Relaxed structures: F-43m ZnTe(100) on P4/n SrBr2(001)

8 cells of ZnTe(100) on 1 of SrBr2(001), with [001] along [100]; the film is strained by −4.7% and −4.7% in the plane and +5.1% along its normal. The learned potential PET-MAD placed the film on the substrate, for up to three pairs of terminations. DFT then relaxed up to 6 Å on each side of the interface, with the rest of the substrate held and the rest of the film rigid, and the same atoms of each slab alone.

The interface (60 Br, 30 Sr, 48 Te and 48 Zn atoms), relaxed in r2SCAN+rVV10:
186
Lattice="11.5981 0 0 0 11.5981 0 0 0 53.76" pbc="T T F"
Br 5.801 5.802 7.154
Br 10.686 3.169 8.403
Br 2.405 4.818 8.374
Br 9.191 6.784 8.369
Br 0.916 8.433 8.408
Sr 7.628 4.191 8.989
Sr 3.972 7.41 8.99
Sr 1.851 1.99 9.333
Sr 9.742 9.612 9.34
Sr 0 5.803 9.937
Br 8.168 1.005 10.01
Br 3.433 10.596 10.008
Br 4.79 2.443 10.07
Br 6.806 9.158 10.072
Br 0.001 -0.001 10.698
Br 5.799 5.8 10.842
Br 9.154 4.769 11.673
Br 2.442 6.83 11.675
Sr 5.798 0.004 11.801
Br 0.994 3.408 11.829
Br 10.605 8.193 11.832
Sr 9.836 1.864 12.567
Sr 3.95 4.086 12.62
Sr 7.644 7.516 12.623
Sr 1.763 9.741 12.568
Br 3.352 1.089 13.459
Br 6.888 2.447 13.459
Br 4.71 9.151 13.459
Br 8.246 10.509 13.459
Br 0 0 14.362
Br 5.799 5.799 14.362
Br 10.509 3.352 15.265
Br 2.447 4.71 15.265
Br 9.151 6.888 15.265
Br 1.089 8.246 15.265
Sr 1.881 1.719 16.144
Sr 7.518 3.919 16.144
Sr 4.08 7.68 16.144
Sr 9.717 9.879 16.144
Sr 0 5.799 16.901
Br 8.212 1.022 17.149
Br 4.777 2.413 17.149
Br 6.821 9.185 17.149
Br 3.386 10.576 17.149
Br 0 0 17.905
Br 5.799 5.799 17.905
Br 1.022 3.386 18.661
Br 9.185 4.777 18.661
Br 2.413 6.821 18.661
Br 10.576 8.212 18.661
Sr 5.799 0 18.909
Sr 9.879 1.881 19.666
Sr 3.919 4.08 19.666
Sr 7.68 7.518 19.666
Sr 1.719 9.717 19.666
Br 3.352 1.089 20.545
Br 6.888 2.447 20.545
Br 4.71 9.151 20.545
Br 8.246 10.509 20.545
Br 0 0 21.448
Br 5.799 5.799 21.448
Br 10.509 3.352 22.351
Br 2.447 4.71 22.351
Br 9.151 6.888 22.351
Br 1.089 8.246 22.351
Sr 1.861 1.655 23.189
Sr 7.467 3.973 23.221
Sr 9.801 9.844 23.221
Sr 4.088 7.605 23.28
Br 8.109 0.937 23.797
Sr 0.013 5.806 23.936
Br 4.719 2.394 24.055
Br 6.899 9.067 24.1
Br 3.331 10.46 24.159
Br 0.023 11.529 25.119
Br 5.797 5.776 25.248
Br 1.112 3.415 25.524
Br 9.196 4.867 25.723
Sr 5.822 11.486 25.716
Br 2.378 6.746 25.818
Br 10.632 8.177 25.836
Sr 9.518 1.893 26.271
Sr 3.891 3.854 26.678
Sr 7.715 7.765 26.799
Sr 1.816 9.579 26.883
Br 6.574 2.496 27.181
Br 3.267 0.714 27.303
Br 4.927 8.908 27.317
Br 8.408 10.803 27.332
Br 11.51 1.963 28.309
Zn 4.061 0.788 29.738
Zn 10 0.842 29.819
Te 5.786 4.832 30.322
Zn 4.172 6.641 30.276
Te 0.026 4.904 30.419
Te 8.118 8.234 30.361
Te 2.401 8.285 30.396
Zn 9.856 6.54 30.463
Te 11.499 10.59 30.489
Te 5.766 10.777 30.484
Te 8.246 2.404 30.563
Te 2.512 2.499 30.61
Zn 1.18 0.717 32.048
Zn 6.984 0.776 32.134
Zn 9.954 3.63 32.086
Zn 6.958 6.522 32.062
Zn 1.172 6.579 32.079
Zn 4.106 9.55 32.068
Zn 9.837 9.45 32.105
Zn 4.172 3.684 32.169
Te 11.365 2.182 33.712
Te 8.467 5.122 33.677
Te 2.659 5.162 33.704
Te 5.521 8.005 33.668
Te 11.316 8.001 33.706
Te 2.646 10.928 33.711
Te 8.444 10.915 33.72
Te 5.557 2.209 33.758
Zn 4.096 0.767 35.303
Zn 9.896 0.767 35.303
Zn 1.197 3.666 35.303
Zn 6.996 3.666 35.303
Zn 4.096 6.566 35.303
Zn 9.896 6.566 35.303
Zn 1.197 9.465 35.303
Zn 6.996 9.465 35.303
Te 2.647 2.217 36.902
Te 8.446 2.217 36.902
Te 5.546 5.116 36.902
Te 11.345 5.116 36.902
Te 2.647 8.016 36.902
Te 8.446 8.016 36.902
Te 5.546 10.915 36.902
Te 11.345 10.915 36.902
Zn 1.197 0.767 38.502
Zn 6.996 0.767 38.502
Zn 4.096 3.666 38.502
Zn 9.896 3.666 38.502
Zn 1.197 6.566 38.502
Zn 6.996 6.566 38.502
Zn 4.096 9.465 38.502
Zn 9.896 9.465 38.502
Te 5.546 2.217 40.101
Te 11.345 2.217 40.101
Te 2.647 5.116 40.101
Te 8.446 5.116 40.101
Te 5.546 8.016 40.101
Te 11.345 8.016 40.101
Te 2.647 10.915 40.101
Te 8.446 10.915 40.101
Zn 4.096 0.767 41.701
Zn 9.896 0.767 41.701
Zn 1.197 3.666 41.701
Zn 6.996 3.666 41.701
Zn 4.096 6.566 41.701
Zn 9.896 6.566 41.701
Zn 1.197 9.465 41.701
Zn 6.996 9.465 41.701
Te 2.635 2.228 43.299
Te 8.435 2.228 43.299
Te 5.557 5.104 43.3
Te 11.356 5.104 43.3
Te 2.635 8.027 43.299
Te 8.435 8.027 43.299
Te 5.557 10.903 43.3
Te 11.356 10.903 43.3
Zn 1.197 0.768 44.913
Zn 6.996 0.768 44.913
Zn 4.093 3.668 44.915
Zn 9.893 3.668 44.915
Zn 1.197 6.567 44.913
Zn 6.996 6.567 44.913
Zn 4.093 9.467 44.915
Zn 9.893 9.467 44.915
Te 5.293 1.964 46.57
Te 11.092 1.964 46.57
Zn 1.191 3.658 46.624
Zn 6.99 3.658 46.624
Te 2.885 5.358 46.577
Te 8.684 5.358 46.577
Te 5.293 7.763 46.57
Te 11.092 7.763 46.57
Zn 1.191 9.457 46.624
Zn 6.99 9.457 46.624
Te 2.885 11.157 46.577
Te 8.684 11.157 46.577

The strained slab of F-43m ZnTe(100) alone (48 Te and 48 Zn atoms), relaxed in r2SCAN+rVV10:
96
Lattice="11.5981 0 0 0 11.5981 0 0 0 30.24" pbc="T T F"
Zn 4.073 0.735 6.968
Zn 9.873 0.734 6.967
Zn 4.075 6.533 6.967
Zn 9.874 6.532 6.968
Te 2.373 2.435 7.055
Te 8.173 2.434 7.054
Te 5.774 4.833 7.052
Te 11.573 4.832 7.052
Te 2.374 8.233 7.054
Te 8.174 8.232 7.054
Te 5.773 10.632 7.052
Te 11.573 10.632 7.052
Zn 1.176 0.731 8.707
Zn 6.974 0.731 8.707
Zn 4.076 3.632 8.708
Zn 9.875 3.631 8.708
Zn 1.176 6.53 8.707
Zn 6.975 6.53 8.707
Zn 4.076 9.431 8.708
Zn 9.876 9.43 8.708
Te 5.514 2.17 10.325
Te 11.313 2.17 10.325
Te 2.639 5.093 10.325
Te 8.438 5.093 10.325
Te 5.514 7.969 10.325
Te 11.313 7.968 10.325
Te 2.638 10.893 10.325
Te 8.438 10.893 10.325
Zn 4.077 0.732 11.921
Zn 9.876 0.732 11.921
Zn 1.177 3.631 11.921
Zn 6.976 3.631 11.921
Zn 4.077 6.531 11.921
Zn 9.876 6.531 11.921
Zn 1.177 9.43 11.921
Zn 6.976 9.43 11.921
Te 2.627 2.181 13.52
Te 8.426 2.181 13.52
Te 5.526 5.081 13.52
Te 11.325 5.081 13.52
Te 2.627 7.98 13.52
Te 8.426 7.98 13.52
Te 5.526 10.88 13.52
Te 11.325 10.88 13.52
Zn 1.177 0.732 15.12
Zn 6.976 0.732 15.12
Zn 4.077 3.631 15.12
Zn 9.876 3.631 15.12
Zn 1.177 6.531 15.12
Zn 6.976 6.531 15.12
Zn 4.077 9.43 15.12
Zn 9.876 9.43 15.12
Te 5.526 2.181 16.719
Te 11.325 2.181 16.719
Te 2.627 5.081 16.719
Te 8.426 5.081 16.719
Te 5.526 7.98 16.719
Te 11.325 7.98 16.719
Te 2.627 10.88 16.719
Te 8.426 10.88 16.719
Zn 4.077 0.732 18.319
Zn 9.876 0.732 18.319
Zn 1.177 3.631 18.319
Zn 6.976 3.631 18.319
Zn 4.077 6.531 18.319
Zn 9.876 6.531 18.319
Zn 1.177 9.43 18.319
Zn 6.976 9.43 18.319
Te 2.616 2.193 19.917
Te 8.415 2.193 19.917
Te 5.537 5.069 19.918
Te 11.336 5.069 19.918
Te 2.616 7.992 19.917
Te 8.415 7.992 19.917
Te 5.537 10.868 19.918
Te 11.336 10.868 19.918
Zn 1.177 0.733 21.531
Zn 6.976 0.733 21.531
Zn 4.074 3.633 21.533
Zn 9.873 3.633 21.533
Zn 1.177 6.532 21.531
Zn 6.976 6.532 21.531
Zn 4.074 9.432 21.533
Zn 9.873 9.432 21.533
Te 5.273 1.928 23.188
Te 11.072 1.928 23.188
Zn 1.171 3.623 23.242
Zn 6.971 3.623 23.242
Te 2.865 5.323 23.195
Te 8.664 5.323 23.195
Te 5.273 7.727 23.188
Te 11.072 7.727 23.188
Zn 1.171 9.422 23.242
Zn 6.971 9.422 23.242
Te 2.865 11.122 23.195
Te 8.664 11.122 23.195

The interface (60 Br, 30 Sr, 48 Te and 48 Zn atoms), relaxed in r2SCAN+rVV10:
186
Lattice="11.5981 0 0 0 11.5981 0 0 0 56" pbc="T T F"
Br 5.801 5.802 6.992
Br 10.686 3.169 8.241
Br 2.405 4.818 8.212
Br 9.191 6.784 8.207
Br 0.916 8.433 8.246
Sr 7.628 4.191 8.827
Sr 3.972 7.41 8.828
Sr 1.851 1.99 9.171
Sr 9.742 9.612 9.178
Br 8.168 1.005 9.848
Sr 0 5.803 9.775
Br 3.433 10.596 9.846
Br 4.79 2.443 9.908
Br 6.806 9.158 9.91
Br 0.001 -0.001 10.537
Br 5.799 5.8 10.68
Br 9.154 4.769 11.511
Br 2.442 6.83 11.514
Sr 5.798 0.004 11.639
Br 0.994 3.408 11.667
Br 10.605 8.193 11.67
Sr 9.836 1.864 12.405
Sr 1.763 9.741 12.406
Sr 3.95 4.086 12.458
Sr 7.644 7.516 12.461
Br 3.352 1.089 13.297
Br 6.888 2.447 13.297
Br 4.71 9.151 13.297
Br 8.246 10.509 13.297
Br 0 0 14.2
Br 5.799 5.799 14.2
Br 10.509 3.352 15.103
Br 2.447 4.71 15.103
Br 9.151 6.888 15.103
Br 1.089 8.246 15.103
Sr 1.881 1.719 15.982
Sr 7.518 3.919 15.982
Sr 4.08 7.68 15.982
Sr 9.717 9.879 15.982
Sr 0 5.799 16.739
Br 8.212 1.022 16.987
Br 4.777 2.413 16.987
Br 6.821 9.185 16.987
Br 3.386 10.576 16.987
Br 0 0 17.743
Br 5.799 5.799 17.743
Br 1.022 3.386 18.499
Br 9.185 4.777 18.499
Br 2.413 6.821 18.499
Br 10.576 8.212 18.499
Sr 5.799 0 18.747
Sr 9.879 1.881 19.504
Sr 3.919 4.08 19.504
Sr 7.68 7.518 19.504
Sr 1.719 9.717 19.504
Br 3.352 1.089 20.383
Br 6.888 2.447 20.383
Br 4.71 9.151 20.383
Br 8.246 10.509 20.383
Br 0 0 21.286
Br 5.799 5.799 21.286
Br 10.509 3.352 22.189
Br 2.447 4.71 22.189
Br 9.151 6.888 22.189
Br 1.089 8.246 22.189
Sr 1.789 1.718 23.045
Sr 7.491 3.979 23.083
Sr 4.103 7.619 23.083
Sr 9.772 9.92 23.061
Br 4.701 2.427 23.802
Sr 11.593 5.806 23.77
Br 6.872 9.176 23.804
Br 3.342 10.546 23.814
Br 8.243 1.093 23.866
Br 11.567 0.033 25.032
Br 5.793 5.798 25.058
Sr 5.771 0.003 25.498
Br 0.902 3.385 25.559
Br 9.188 4.874 25.586
Br 2.391 6.746 25.588
Br 10.666 8.236 25.567
Sr 3.805 3.797 26.427
Sr 7.761 7.819 26.44
Sr 1.932 9.712 26.416
Sr 9.619 1.947 26.557
Br 6.489 2.54 27.023
Br 5.055 9.033 27.011
Br 8.325 10.879 27.111
Br 3.218 0.755 27.177
Te 2.149 3.847 29.418
Te 8.601 3.801 29.369
Te 2.685 8.364 29.429
Br 11.376 0.34 29.535
Te 9.253 8.206 29.555
Zn 1.302 1.866 30.823
Zn 9.896 10.369 30.822
Zn 7.561 2.349 31.146
Zn 3.636 9.929 31.154
Zn 3.641 4.417 31.325
Zn 7.556 7.84 31.345
Zn 9.878 4.49 31.389
Zn 1.252 7.811 31.385
Te 2.698 0.323 32.535
Te 8.485 0.331 32.518
Te 5.553 3.226 32.621
Te 5.644 9.033 32.622
Te 11.504 3.101 32.775
Te 11.28 9.187 32.82
Te 8.517 6.056 32.938
Te 2.633 6.189 32.898
Zn 4.137 1.73 34.273
Zn 9.906 1.715 34.287
Zn 4.227 7.627 34.34
Zn 1.302 10.547 34.311
Zn 7.063 10.528 34.273
Zn 1.214 4.646 34.378
Zn 6.945 4.6 34.363
Zn 9.976 7.599 34.38
Te 5.596 0.326 35.925
Te 11.395 0.326 35.925
Te 2.697 3.225 35.925
Te 8.496 3.225 35.925
Te 5.596 6.125 35.925
Te 11.395 6.125 35.925
Te 2.697 9.024 35.925
Te 8.496 9.024 35.925
Zn 1.247 1.776 37.525
Zn 7.046 1.776 37.525
Zn 4.146 4.675 37.525
Zn 9.945 4.675 37.525
Zn 1.247 7.575 37.525
Zn 7.046 7.575 37.525
Zn 4.146 10.474 37.525
Zn 9.945 10.474 37.525
Te 2.697 0.326 39.124
Te 8.496 0.326 39.124
Te 5.596 3.225 39.124
Te 11.395 3.225 39.124
Te 2.697 6.125 39.124
Te 8.496 6.125 39.124
Te 5.596 9.024 39.124
Te 11.395 9.024 39.124
Zn 4.146 1.776 40.724
Zn 9.945 1.776 40.724
Zn 1.247 4.675 40.724
Zn 7.046 4.675 40.724
Zn 4.146 7.575 40.724
Zn 9.945 7.575 40.724
Zn 1.247 10.474 40.724
Zn 7.046 10.474 40.724
Te 5.596 0.326 42.324
Te 11.395 0.326 42.324
Te 2.697 3.225 42.324
Te 8.496 3.225 42.324
Te 5.596 6.125 42.324
Te 11.395 6.125 42.324
Te 2.697 9.024 42.324
Te 8.496 9.024 42.324
Zn 1.26 1.793 43.922
Zn 7.059 1.793 43.922
Zn 4.131 4.661 43.92
Zn 9.93 4.661 43.92
Zn 1.26 7.592 43.922
Zn 7.059 7.592 43.922
Zn 4.131 10.46 43.92
Zn 9.93 10.46 43.92
Te 2.693 0.325 45.534
Te 8.492 0.325 45.534
Te 5.592 3.225 45.538
Te 11.391 3.225 45.538
Te 2.693 6.124 45.534
Te 8.492 6.124 45.534
Te 5.592 9.024 45.538
Te 11.391 9.024 45.538
Zn 4.516 1.399 47.046
Zn 10.315 1.399 47.046
Zn 0.873 5.046 47.043
Zn 6.672 5.046 47.043
Zn 4.516 7.198 47.046
Zn 10.315 7.198 47.046
Zn 0.873 10.846 47.043
Zn 6.672 10.846 47.043
Te 5.589 0.32 49.005
Te 11.388 0.32 49.005
Te 5.589 6.119 49.005
Te 11.388 6.119 49.005

The strained slab of F-43m ZnTe(100) alone (48 Te and 48 Zn atoms), relaxed in r2SCAN+rVV10:
96
Lattice="11.5981 0 0 0 11.5981 0 0 0 33.6" pbc="T T F"
Te 8.551 3.175 6.925
Te 2.618 3.307 6.926
Te 2.754 8.975 6.921
Te 8.418 9.104 6.926
Zn 1.609 2.167 8.885
Zn 7.414 2.16 8.883
Zn 3.752 4.325 8.885
Zn 9.578 4.301 8.884
Zn 1.618 7.96 8.88
Zn 7.407 7.965 8.886
Zn 3.779 10.098 8.883
Zn 9.553 10.124 8.884
Te 2.693 0.335 10.378
Te 8.481 0.342 10.406
Te 5.585 3.241 10.381
Te 11.39 3.233 10.409
Te 2.684 6.141 10.405
Te 8.492 6.134 10.378
Te 5.592 9.03 10.411
Te 11.386 9.039 10.38
Zn 4.157 1.77 11.999
Zn 9.953 1.768 12.01
Zn 1.227 4.699 12.009
Zn 7.026 4.702 11.999
Zn 4.155 7.566 12.008
Zn 9.955 7.567 11.998
Zn 1.227 10.5 12
Zn 7.026 10.5 12.009
Te 5.591 0.337 13.599
Te 11.391 0.337 13.599
Te 2.692 3.236 13.599
Te 8.491 3.236 13.599
Te 5.591 6.136 13.599
Te 11.391 6.136 13.599
Te 2.692 9.035 13.599
Te 8.491 9.035 13.599
Zn 1.242 1.787 15.199
Zn 7.041 1.787 15.199
Zn 4.142 4.686 15.199
Zn 9.941 4.686 15.199
Zn 1.242 7.586 15.199
Zn 7.041 7.586 15.199
Zn 4.142 10.485 15.199
Zn 9.941 10.485 15.199
Te 2.692 0.337 16.799
Te 8.491 0.337 16.799
Te 5.591 3.236 16.799
Te 11.391 3.236 16.799
Te 2.692 6.136 16.799
Te 8.491 6.136 16.799
Te 5.591 9.035 16.799
Te 11.391 9.035 16.799
Zn 4.142 1.787 18.398
Zn 9.941 1.787 18.398
Zn 1.242 4.686 18.398
Zn 7.041 4.686 18.398
Zn 4.142 7.586 18.398
Zn 9.941 7.586 18.398
Zn 1.242 10.485 18.398
Zn 7.041 10.485 18.398
Te 5.591 0.337 19.998
Te 11.391 0.337 19.998
Te 2.692 3.236 19.998
Te 8.491 3.236 19.998
Te 5.591 6.136 19.998
Te 11.391 6.136 19.998
Te 2.692 9.035 19.998
Te 8.491 9.035 19.998
Zn 1.255 1.804 21.596
Zn 7.054 1.804 21.596
Zn 4.127 4.672 21.595
Zn 9.926 4.672 21.595
Zn 1.255 7.603 21.596
Zn 7.054 7.603 21.596
Zn 4.127 10.471 21.595
Zn 9.926 10.471 21.595
Te 2.689 0.336 23.208
Te 8.488 0.336 23.208
Te 5.587 3.236 23.212
Te 11.386 3.236 23.212
Te 2.689 6.135 23.208
Te 8.488 6.135 23.208
Te 5.587 9.035 23.212
Te 11.386 9.035 23.212
Zn 4.512 1.41 24.72
Zn 10.311 1.41 24.72
Zn 0.868 5.058 24.717
Zn 6.667 5.058 24.717
Zn 4.512 7.209 24.72
Zn 10.311 7.209 24.72
Zn 0.868 10.857 24.717
Zn 6.667 10.857 24.717
Te 5.585 0.331 26.679
Te 11.384 0.331 26.679
Te 5.585 6.13 26.679
Te 11.384 6.13 26.679
